Relaxed surfaces of W3O8 (Cmmm)

Miller indices refer to the conventional cell with roughly a = 6.4 Å, b = 6.8 Å, c = 5.7 Å. A slab's termination, or an adsorbate's site, needn't be the most stable one. Unless it was free, the lattice is the bulk crystal's, which may come from another functional.

A (010) slab (32 O and 12 W atoms), relaxed in r2SCAN+U:
44
Lattice="5.8881 0 0 0 6.4452 0 0 0 27.5972" pbc="T T F"
O 0.057 6.183 7.08
O 3.026 6.411 7.389
W 4.642 0.071 8.359
W 1.386 0.103 8.522
O 1.711 1.918 8.525
O 4.296 1.906 8.554
O 1.705 4.498 8.622
O 4.299 4.511 8.636
W 3.005 3.311 8.998
O 5.853 6.235 9.822
O 2.877 0.027 10.109
O 0.016 3.048 10.831
O 2.966 3.237 10.805
W 2.957 0.16 11.956
O 1.628 1.378 12.12
O 4.287 1.372 12.091
O 1.622 5.102 12.114
O 4.286 5.109 12.1
W 4.632 3.349 12.249
W 1.281 3.345 12.251
O 2.966 3.226 13.523
O 0.01 3.099 13.663
O 0.007 6.322 13.893
O 2.939 0.004 14.034
W 1.273 0.128 15.307
W 4.625 0.123 15.305
O 4.283 1.88 15.443
O 4.277 4.601 15.438
O 1.619 1.888 15.457
O 1.619 4.596 15.465
W 2.949 3.384 15.601
O 0.001 6.272 16.725
O 2.939 0.017 16.751
O 3.025 3.251 17.448
O 0.05 3.013 17.734
W 2.902 0.091 18.558
O 1.607 1.29 18.92
O 4.202 1.277 18.934
W 4.521 3.327 19.036
O 1.611 5.132 19.003
O 4.196 5.143 19.031
W 1.265 3.296 19.194
O 2.881 3.191 20.168
O 5.85 2.962 20.476

A (021) slab (64 O and 24 W atoms), relaxed in r2SCAN+U:
88
Lattice="7.4869 0 0 -1.9385 11.6352 0 0 0 26.2985" pbc="T T F"
O 6.78 2.214 7.053
O 0.554 5.105 7.08
O 3.683 10.954 7.118
W 6.747 3.979 7.569
O 3.223 5.15 7.613
O 2.303 7.871 7.605
O -1.188 11.57 7.59
W 6.256 0.593 8.027
W 1.754 6.383 8.167
O 4.74 1.381 8.676
O -0.065 7.064 8.788
O 5.745 4.422 9.012
O 0.942 10.275 9.162
W -0.598 11.188 9.239
W 3.702 5.325 9.427
O 4.8 6.856 9.53
O -1.43 9.342 9.477
O 2.11 1.155 9.588
O 6.924 0.1 9.674
O 3.263 3.491 9.651
O 2.074 6.039 10.061
W -1.103 7.701 10.132
W 3.811 1.826 10.405
O 0.454 3.241 10.467
O 3.353 9.257 10.471
O 4.132 0.099 10.927
O 5.365 2.566 10.962
O -0.597 5.923 11.001
O 0.57 8.361 10.981
W 1.652 9.813 11.101
W 6.434 4.22 11.172
O -0.257 10.848 11.421
O 4.45 5.02 11.481
O 5.6 8.029 11.941
O 2.839 2.233 11.99
W 0.987 3.268 12.318
W 3.641 8.795 12.349
O 0.385 1.358 12.448
O 2.006 4.715 12.506
O 3.107 7.097 12.541
O 4.737 10.505 12.468
O 2.158 9.906 12.926
O 6.742 3.799 12.997
W -1.25 11.306 13.005
O 5.211 1.211 13.302
W 3.778 5.34 13.294
O 0.371 6.74 13.372
O 2.461 0.295 13.792
O 5.278 6.141 13.831
O -0.579 9.549 13.757
O 4.081 3.653 13.85
W -1.113 7.851 13.949
W 3.48 1.742 13.98
O 1.627 2.777 14.308
O 4.415 8.617 14.357
O -1.922 11.625 14.818
O 2.785 5.797 14.878
W 5.52 0.791 15.127
W 0.876 6.832 15.197
O 6.589 2.445 15.336
O 1.959 8.284 15.318
O 3.126 10.722 15.297
O 0.335 4.912 15.372
O 4.012 1.769 15.832
O -0.825 7.389 15.828
W 0.655 3.185 15.894
W 3.632 8.945 16.166
O 0.455 10.607 16.238
O 1.203 1.519 16.648
O 5.029 4.91 16.625
O 2.357 3.855 16.71
O 3.959 7.304 16.822
O 5.215 9.79 16.768
W -1.174 11.321 16.871
W 3.126 5.457 17.06
O 1.586 6.371 17.136
O 6.208 0.589 17.286
O 2.593 9.581 17.511
O -0.273 3.629 17.623
W 0.774 10.263 18.131
W 5.698 4.418 18.272
W 5.207 1.031 18.73
O 3.716 5.075 18.708
O 0.225 8.774 18.693
O -0.695 11.496 18.685
O 5.173 2.796 19.246
O 6.332 5.691 19.18
O 1.974 11.541 19.219
